Relaxed surfaces of GaAg3In8 (C2)

Miller indices refer to the conventional cell with roughly a = 6.7 Å, b = 12.1 Å, c = 6.7 Å, beta = 89.7°. A slab's termination, or an adsorbate's site, needn't be the most stable one. Unless it was free, the lattice is the bulk crystal's, which may come from another functional.

A (111) slab (9 Ag, 3 Ga and 24 In atoms), relaxed in PBEsol with the first 12 atoms held:
36
Lattice="6.9401 0 0 3.2593 8.8942 0 0 0 26.6255" pbc="T T F"
In 3.48 3.766 11.628
In 5.092 8.184 11.647
In 6.43 2.616 11.865
Ag 4.004 1.034 12.2
Ag 5.774 5.43 12.259
Ag 6.531 0.108 13.255
Ga 8.181 4.547 13.264
In 7.445 7.39 13.624
In 3.495 6.29 13.82
In 1.811 1.77 13.886
In 4.798 1.712 14.897
In 5.751 4.427 14.997
In 5.088 3.146 7.376
In 6.708 7.657 7.426
In 2.657 6.55 7.616
Ag 7.24 4.91 7.817
Ag 5.726 0.437 7.958
Ag 2.833 4.01 8.781
Ga 4.439 8.465 8.818
In 7.494 2.374 9.128
In 3.439 1.316 9.405
In 5.046 5.658 9.491
In 8.037 5.556 10.513
In 9.007 8.272 10.619
In 1.8 4.342 16.104
In 3.399 8.802 16.081
In 6.453 7.688 16.268
Ag 2.478 1.555 16.595
Ag 3.995 6.054 16.629
Ag 6.507 5.232 17.73
Ga 4.831 0.66 17.815
In 4.201 3.571 18.113
In 7.133 2.458 18.172
In 8.745 6.812 18.402
In 4.827 7.64 18.954
In 2.625 1.496 19.636

A (111) slab (9 Ag, 3 Ga and 24 In atoms), relaxed in PBEsol with the first 12 atoms held:
36
Lattice="6.9401 0 0 3.2593 8.8942 0 0 0 26.6732" pbc="T T F"
In 4.798 1.712 11.628
In 5.751 4.427 11.728
In 1.819 4.297 12.806
In 3.467 8.773 12.787
In 6.416 7.623 13.024
Ag 2.501 1.543 13.418
Ag 3.99 6.041 13.359
Ga 4.908 0.66 14.423
Ag 6.518 5.115 14.414
In 4.172 3.503 14.783
In 7.162 2.403 14.979
In 8.738 6.777 15.045
In 7.956 4.973 7.228
In 8.962 7.834 7.493
In 6.452 2.545 8.346
In 3.483 3.724 8.348
In 5.097 8.143 8.254
Ag 4.038 0.976 8.846
Ag 5.754 5.402 9.032
Ag 6.557 0.164 10.006
Ga 8.152 4.526 10.118
In 7.431 7.375 10.334
In 3.473 6.295 10.503
In 1.856 1.756 10.561
In 2.457 0.483 16.072
In 4.824 6.613 16.136
In 5.538 0.4 17.152
In 7.126 4.809 17.247
In 3.058 3.749 17.499
Ag 7.692 2.119 17.818
Ag 2.519 6.513 17.831
Ag 3.274 1.208 18.728
Ga 4.816 5.577 18.984
In 7.085 7.363 18.984
In 4.196 8.464 19.063
In 5.454 2.866 19.319

A (021) slab (9 Ag, 3 Ga and 24 In atoms), relaxed in PBEsol with the first 12 atoms held:
36
Lattice="6.7402 0 0 3.3419 9.027 0 0 0 26.5759" pbc="T T F"
In 4.415 5.844 11.692
Ag 6.726 7.501 12.078
In 1.711 0.813 12.162
In 5.006 0.809 12.172
Ag 3.37 3.191 12.302
In 7.721 4.845 12.558
In 5.759 3.286 13.973
Ga 3.37 5.042 14.341
Ag 6.754 0.609 14.43
In 5.104 7.37 14.411
In 8.399 7.359 14.414
In 2.325 2.328 14.883
In 1.484 1.342 7.215
Ag 3.362 3.35 7.618
In 8.418 5.689 7.589
In 4.966 5.644 7.731
In 4.716 0.848 7.775
Ag 3.427 8.023 7.899
In 6 8.242 9.334
Ga 6.817 0.919 9.911
In 5.058 3.206 9.919
In 1.72 3.263 9.923
Ag 6.727 5.514 9.98
In 9.02 7.26 10.354
In 4.449 0.907 16.305
Ag 6.748 2.586 16.542
In 5.101 4.927 16.637
In 8.369 4.937 16.691
Ag 6.707 7.295 16.707
In 4.347 8.995 17.13
In 8.938 7.431 18.538
In 1.702 2.563 18.942
Ag 3.407 4.792 18.914
Ga 3.444 0.227 18.979
In 5.218 2.583 19.055
In 5.273 6.844 19.298

A (11-1) slab (9 Ag, 3 Ga and 24 In atoms), relaxed in PBEsol with the first 12 atoms held:
36
Lattice="6.9401 0 0 -3.2867 8.9268 0 0 0 26.6234" pbc="T T F"
In 0.25 0.117 11.612
In -1.448 4.636 11.693
In 1.538 5.632 11.877
Ag 0.745 2.871 12.211
Ag -0.759 7.386 12.27
Ag 3.272 3.802 13.263
Ga 1.649 8.273 13.271
In 2.505 1.051 13.608
In 3.888 6.552 13.841
In 5.513 2.104 13.872
In 0.926 3.965 14.908
In -0.102 6.643 15.011
In 0.219 5.158 7.288
In 1.799 0.79 7.571
In 4.686 1.738 7.602
Ag 0.673 7.876 7.868
Ag 2.437 3.536 7.976
Ga 4.85 4.421 8.702
Ag 3.177 8.86 8.85
In 2.53 6.13 9.153
In 0.112 2.731 9.472
In -1.517 7.1 9.476
In 4.159 0.042 10.543
In 3.196 2.77 10.624
In 3.886 3.917 16.084
In 2.136 8.602 16.086
In 1.558 0.67 16.227
Ag -0.723 2.362 16.646
Ag 4.383 6.769 16.602
Ag -0.136 7.769 17.729
Ga 1.594 3.116 17.882
In 2.046 5.947 17.88
In -0.939 5.024 18.221
In 3.917 1.492 18.334
In -2.875 8.648 18.932
In -0.564 2.487 19.746

A (13-1) slab (12 Ag, 4 Ga and 32 In atoms), relaxed in PBEsol with the first 22 atoms held:
48
Lattice="9.5126 0 0 -2.319 9.3423 0 0 0 25.4955" pbc="T T F"
In 4.772 8.093 10.44
In -0.055 8.027 10.496
Ag -0.039 5.196 10.76
Ga 4.717 5.21 10.777
In 8.509 2.528 11.197
In 5.641 2.444 11.269
Ag 2.358 9.059 11.637
Ag 7.115 9.163 11.759
In 2.328 6.244 12.013
In 7.105 6.269 11.992
In 2.361 1.372 12.144
In 4.675 9.3 13.351
In -0.023 4.492 13.515
In 4.661 4.426 13.572
Ag 4.677 1.594 13.835
Ga -0.079 1.609 13.853
In -1.473 8.184 14.345
In 1.395 8.269 14.273
Ag 7.075 5.457 14.713
Ag 2.319 5.561 14.834
In 7.045 2.643 15.089
In 2.31 2.668 15.067
In 7.236 7.396 7.275
In 2.441 2.328 7.41
Ga 0.092 8.797 7.581
In 7.103 2.185 7.806
Ag 4.871 8.771 7.757
In 4.014 6.095 7.926
In 0.891 6.097 8.078
Ag 0.049 3.396 8.509
Ag 4.707 3.433 8.722
In 4.717 0.446 8.827
In 7.181 5.018 8.938
In 0.127 0.591 8.99
In 2.296 3.614 10.312
In 4.742 7.084 15.222
In -0.117 5.608 16.516
In 9.287 0.77 16.641
In 4.647 0.956 16.717
Ag 7.006 7.264 16.947
Ga 2.417 7.253 16.99
In 6.163 4.633 17.536
In 3.013 4.55 17.617
In -0.042 8.48 17.587
Ag 2.166 1.903 17.754
Ag 6.974 1.949 17.836
In 4.686 8.465 18.154
In -0.178 3.341 18.353

A (131) slab (12 Ag, 4 Ga and 32 In atoms), relaxed in PBEsol with the first 22 atoms held:
48
Lattice="9.4726 0 0 2.3088 9.3651 0 0 0 25.5008" pbc="T T F"
In 4.733 3.777 10.446
In 9.436 3.793 10.433
Ag 4.736 0.915 10.735
Ga 9.473 0.93 10.753
In 3.259 7.501 11.221
In 6.135 7.583 11.152
Ag 2.348 4.784 11.614
Ag 7.085 4.888 11.736
In 2.412 1.949 12.007
In 7.061 2.003 11.961
In 9.5 6.47 12.138
In 4.669 5.031 13.362
In 4.739 0.17 13.514
In 9.509 0.154 13.527
Ag 2.348 6.657 13.817
Ga 7.085 6.672 13.834
In 1.438 3.959 14.233
In 8.034 3.878 14.302
Ag 7.124 1.161 14.695
Ag 2.388 1.264 14.817
In 4.673 7.745 15.042
In 9.497 7.691 15.088
In 2.308 3.088 7.173
In 9.454 7.323 7.442
Ga 4.706 4.421 7.652
Ag 9.45 4.502 7.681
In 8.714 1.79 7.876
In 4.694 7.25 7.861
In 5.625 1.761 8.019
Ag 7.118 8.427 8.542
Ag 2.291 8.544 8.652
In 7.106 5.47 8.818
In 2.444 0.778 8.933
In 2.281 5.648 8.886
In 9.385 8.696 10.298
In 4.782 2.816 15.224
In 9.474 1.406 16.5
In 2.477 5.8 16.584
In 7.109 6.02 16.732
Ag 7.076 2.986 16.887
Ga 2.512 2.932 17.089
In 3.284 0.234 17.543
In 6.408 0.289 17.539
In 9.473 4.238 17.6
Ag 4.727 6.954 17.792
Ag 9.576 6.998 17.78
In 4.867 4.173 18.165
In 2.427 8.46 18.256

A (110) slab (6 Ag, 2 Ga and 16 In atoms), relaxed in PBEsol with the first 11 atoms held:
24
Lattice="6.6843 0 0 0.0142 6.9401 0 0 0 25.0372" pbc="T T F"
Ag 0.028 4.426 10.376
In 1.712 6.701 10.976
In 5.053 6.722 11.006
Ga 0.028 2.018 11.713
In 4.343 3.774 11.945
In 1.091 4.447 13.092
Ag 3.385 6.202 13.244
In 1.702 1.437 13.985
In 5.043 1.451 14.02
Ag 3.385 3.675 14.648
In 5.678 5.404 14.815
In 1.168 1.319 7.344
Ag 3.275 3.183 7.565
In 1.503 5.271 7.964
In 5.114 5.317 8.051
Ag 3.403 0.468 8.783
In 5.591 2.248 8.823
In 2.329 2.778 10.183
In 2.362 5.93 16.101
Ag 0.139 0.762 16.233
In 5.021 3.001 16.94
In 1.815 2.889 16.97
Ga 6.677 5.181 17.562
In 4.513 0.088 17.671

A (001) slab (12 Ag, 4 Ga and 32 In atoms), relaxed in PBEsol:
48
Lattice="6.7402 0 0 0 12.1339 0 0 0 27.7685" pbc="T T F"
Ga 6.695 1.404 7.298
Ag 0.172 10.912 7.647
In 2.609 0.057 8.179
In 4.911 6.116 8.443
In 4.841 3.073 8.754
In 5.056 9.149 8.81
In 1.625 3.047 8.897
In 1.762 8.962 8.882
In 2.087 5.997 9.425
In 5.569 0.139 9.676
Ag 6.586 4.612 10.493
Ag 6.649 7.444 10.541
Ag 3.361 10.666 10.597
Ag 3.279 1.444 10.674
In 4.269 6.079 11.495
In 1.03 12.071 11.525
In 5.044 3.036 12.215
In 1.616 3.086 12.196
In 1.659 9.057 12.171
In 5.148 9.128 12.188
In 1.018 6.047 12.771
In 4.41 12.097 12.891
Ga 0.035 1.426 13.896
Ag 3.355 4.687 13.851
Ga 3.392 7.493 13.872
Ag 0.071 10.754 13.918
In 5.756 6.03 14.878
In 2.408 12.114 14.997
In 1.768 2.99 15.598
In 5.019 3.061 15.58
In 5.123 9.103 15.553
In 1.811 9.153 15.573
In 2.396 6.004 16.243
In 5.898 0.012 16.273
Ag 0.147 7.511 17.095
Ag 3.517 1.377 17.227
Ag 0.066 4.599 17.172
Ag 3.581 10.679 17.276
In 4.598 6.206 18.093
In 1.339 12.064 18.343
In 1.665 2.895 18.887
In 1.801 9.114 18.871
In 5.11 3.082 18.959
In 5.325 9.14 19.014
In 5.255 0.049 19.325
In 0.817 6.124 19.589
Ag 3.254 4.845 20.121
Ga 3.472 7.471 20.471

A (221) slab (12 Ag, 4 Ga and 32 In atoms), relaxed in PBEsol with the first 18 atoms held:
48
Lattice="6.9401 0 0 3.2456 14.5896 0 0 0 25.1463" pbc="T T F"
Ag 2.864 3.963 11.186
In 6.74 13.069 11.225
Ag 5.787 0.256 11.32
In 5.084 5.738 11.283
In 2.083 8.607 11.535
In 2.749 12.046 11.799
In 7.459 2.539 12.026
In 8.071 5.99 12.263
In 3.509 1.55 12.547
Ga 4.5 14.311 12.546
In 5.092 8.81 12.601
Ag 7.263 10.64 12.599
In 3.48 4.595 13.924
Ag 2.851 10.078 13.885
Ag 5.774 6.371 14.02
In 5.071 11.853 13.982
In 5.764 0.132 14.234
In 6.43 3.571 14.499
In 8.026 11.228 7.443
Ag 3.131 13.096 7.734
In 2.346 2.764 8.59
Ag 5.804 12.551 8.585
In 7.841 14.524 8.641
Ag 8.851 8.744 8.689
In 6.701 6.96 8.801
In 2.72 5.86 8.912
In 3.675 10.856 9.273
In 1.084 0.27 9.485
Ga 4.347 8.115 9.726
In 5.124 2.701 9.793
Ag 7.269 4.446 9.902
In 6.555 10.044 9.9
In 7.482 8.632 14.714
In 8.086 12.06 15.002
In 1.801 0.463 15.263
Ag 3.997 2.166 15.304
In 3.553 7.649 15.321
Ga 8.216 5.839 15.359
Ag 6.489 1.715 16.658
In 3.504 10.5 16.681
Ag 5.783 12.464 16.68
In 1.78 3.446 16.794
In 6.01 6.786 17.002
In 4.222 0.04 17.302
In 4.755 4.081 17.307
In 6.361 9.718 17.29
In 3.377 13.596 17.428
Ga 8.188 11.716 17.955

A (22-1) slab (12 Ag, 4 Ga and 32 In atoms), relaxed in PBEsol with the first 18 atoms held:
48
Lattice="6.9401 0 0 -3.3004 14.6294 0 0 0 25.2308" pbc="T T F"
Ga 1.635 11.187 11.241
Ag 0.745 0.239 11.294
In 5.492 2.078 11.332
In 3.875 9.375 11.266
In 0.913 6.587 11.503
In 1.538 2.972 11.808
In -0.795 12.711 12.077
In -0.116 9.108 12.409
Ag 3.272 0.809 12.577
In 3.903 6.304 12.584
In 2.213 13.635 12.646
Ag -0.759 4.526 12.712
Ga 1.649 5.069 13.934
In 3.888 3.256 13.958
Ag 4.398 8.75 13.987
In 2.205 10.589 14.024
In 0.926 0.469 14.195
In -1.748 11.483 14.5
In -0.171 3.628 7.729
In 1.304 12.13 8.295
In 6.341 0.366 8.642
Ga 4.371 2.458 8.647
Ag 0.569 6.337 8.633
In -1.449 8.199 8.907
In 1.502 9.145 8.89
Ag 1.691 1.88 9.057
In 2.509 4.47 9.148
In 0.062 14.44 9.683
Ag 3.141 7.054 9.814
In 3.917 12.312 9.851
In 5.335 5.09 10.031
Ag -0.741 10.709 10.049
In -0.698 6.596 14.718
In -0.058 3.043 15
In 3.848 0.021 15.278
Ag -0.002 9.316 15.293
Ag 2.911 13.06 15.384
In 2.273 7.557 15.458
Ag 4.517 2.697 16.658
In 2.341 4.697 16.746
In 0.634 11.648 16.729
Ga -1.65 13.366 16.884
In 4.868 8.331 17.024
In 6.256 0.559 17.31
In 5.261 5.396 17.306
In 3.602 11.044 17.433
In 2.229 1.473 17.515
Ag 0.129 3.321 17.757

A (201) slab (24 Ag, 8 Ga and 64 In atoms), relaxed in PBEsol with the first 36 atoms held:
96
Lattice="9.6258 0 0 -3.956 18.8407 0 0 0 26.4574" pbc="T T F"
In 9.539 0.094 11.315
In 7.561 9.514 11.315
In 0.634 7.283 11.595
In -1.344 16.704 11.595
Ga 1.749 4.546 11.722
Ag 3.485 6.684 11.722
Ga -0.229 13.966 11.722
Ag 1.507 16.104 11.722
In 4.657 4.017 11.848
In 2.679 13.438 11.848
In 7.395 1.834 12.128
In 5.417 11.254 12.128
In 8.59 4.726 12.523
In 2.824 9.412 12.46
In 6.612 14.146 12.523
In 0.846 18.833 12.46
Ag 2.078 0.218 13.229
Ag 7.904 7.394 13.229
Ag 0.1 9.638 13.229
Ag 5.926 16.814 13.229
In 5.151 7.518 13.935
In 3.173 16.938 13.935
In 1.297 2.838 13.997
In -0.681 12.258 13.997
In 2.567 5.754 14.329
In 0.589 15.174 14.329
In 5.266 3.523 14.609
In 3.288 12.943 14.609
Ga 6.381 0.786 14.736
Ag 8.117 2.924 14.736
Ga 4.403 10.206 14.736
Ag 6.139 12.344 14.736
In 9.289 0.257 14.863
In 7.311 9.677 14.863
In 0.423 7.494 15.143
In -1.554 16.914 15.143
Ag 0.219 17.352 7.669
Ag -1.481 15.145 7.791
In 3.528 1.24 7.93
In 5.369 15.096 7.942
In 7.333 5.743 8.018
In 1.537 10.444 8.05
In 3.128 13.069 8.016
In 4.816 3.983 8.277
In 5.607 11.096 8.433
Ga 4.643 17.807 8.603
In 7.637 1.687 8.688
In 0.004 7.746 8.703
Ga 6.619 8.372 8.679
Ag 0.764 1.323 8.783
Ag -1.207 10.365 8.771
In -2.233 17.556 8.921
In 2.555 5.84 9.026
In 1.044 14.924 9.026
In 0.154 4.037 9.337
In 3.817 8.513 9.454
In -1.787 13.05 9.511
In 2.02 17.965 9.619
Ag 5.24 1.785 10.224
Ag 7.037 4.033 10.27
Ag 3.277 11.164 10.263
Ag 5.074 13.398 10.272
In 2.496 1.901 10.932
In 0.519 11.288 10.941
In 4.322 16.051 10.943
In 6.246 6.668 10.971
In 3.638 0.943 15.495
In 7.532 5.627 15.507
In 1.625 10.412 15.53
In 5.508 15.078 15.486
Ag 4.786 5.833 16.206
Ag 0.957 13.085 16.209
Ag 2.764 15.31 16.178
Ag 2.951 3.602 16.258
In 3.982 8.494 16.935
In -1.787 13.293 16.862
In 0.226 3.525 16.998
In 2.044 17.973 17.101
In 7.513 1.716 17.442
In 5.11 11.613 17.432
In -1.415 8.899 17.539
In 2.289 5.945 17.694
Ag 1.3 8.559 17.691
Ag -0.732 17.924 17.681
Ga -2.491 15.902 17.772
In -3.502 18.756 17.758
Ga -0.552 6.211 17.851
In 0.405 15.323 18.033
In 5.313 3.657 18.12
In 2.947 13.396 18.398
In 4.386 16.172 18.356
In 2.928 1.767 18.464
In 0.771 11.269 18.505
In 6.307 6.477 18.592
Ag 5.796 9.221 18.822
Ag -2.002 11.325 18.759

A (130) slab (9 Ag, 3 Ga and 24 In atoms), relaxed in PBEsol with the first 15 atoms held:
36
Lattice="6.6843 0 0 0.0426 11.7908 0 0 0 24.2056" pbc="T T F"
Ag 0.043 6.226 10.069
Ag 3.371 1.931 10.677
In 2.412 4.636 10.668
In 1.731 11.452 11.221
In 5.072 11.482 11.244
Ag 3.399 9.198 11.666
In 4.357 6.446 11.754
Ga 0.043 4.809 12.431
In 1.106 7.601 12.412
In 1.712 2.485 12.92
In 5.053 2.519 12.936
In 5.692 9.291 13.426
Ag 0.028 0.214 13.538
Ag 3.399 7.71 14.145
In 2.441 10.415 14.136
Ag 3.358 7.863 7.449
In 1.585 5.614 7.629
In 5.142 5.751 7.654
In 2.813 10.711 7.814
In 4.843 1.081 8.153
Ag 3.425 3.538 8.221
In 1.271 1.749 8.682
Ga 0.087 10.889 8.922
In 5.158 8.598 9.45
In 1.617 8.444 9.503
In 5.799 3.514 9.902
In 4.879 5.416 14.618
In 1.783 5.321 14.701
Ag 3.405 3.035 15.189
In 4.492 0.382 15.401
In 1.523 1.083 16.037
Ga 0.045 10.496 15.987
In 6.119 3.195 16.299
In 1.76 8.253 16.473
Ag 6.638 6.144 16.598
In 4.875 8.364 16.583

A (20-1) slab (12 Ag, 4 Ga and 32 In atoms), relaxed in PBEsol with the first 19 atoms held:
48
Lattice="9.6455 0 0 2.0133 9.433 0 0 0 25.718" pbc="T T F"
In 6.858 9.429 10.903
In 1.045 4.731 10.974
In 3.66 2.945 11.201
In 0.792 0.664 11.556
Ag 7.582 0.232 11.706
Ag 1.768 7.418 11.706
In 8.577 6.963 11.857
In 5.748 4.634 12.212
In 4.546 7.564 12.438
In 8.385 2.86 12.51
Ga 3.277 0.806 13.208
Ag 1.545 2.947 13.208
In 2.216 5.673 13.907
In 6.049 0.975 13.978
In 10.676 8.622 14.205
In 7.809 6.341 14.56
Ag 6.771 3.662 14.71
Ag 4.953 5.91 14.71
In 3.935 3.207 14.861
Ga 3.068 8.482 7.355
Ag 9.098 1.045 7.693
In 9.559 3.836 7.996
In 8.043 6.445 7.965
In 5.838 8.481 8.002
In 5.492 4.51 8.466
Ag 4.604 1.815 8.704
Ag 2.674 4.05 8.738
In 1.898 1.359 8.91
In 10.206 8.177 9.127
In 7.25 1.959 9.48
In 3.405 6.673 9.465
Ga 7.922 4.61 10.316
Ag 6.19 6.709 10.304
In 1.168 0.907 15.163
In 9.513 3.807 15.416
In 5.747 8.493 15.486
Ga 10.273 6.493 16.142
Ag 8.56 8.607 16.161
In 7.14 1.918 17.011
In 3.415 6.552 17.127
In 5.607 4.497 17.352
Ag 9.972 2.138 17.639
In 3.164 2.578 17.711
In 11 8.917 17.68
Ag 4.148 9.308 17.668
In 7.938 6.413 18.061
In 6.892 9.425 18.34
In 10.605 4.774 18.367
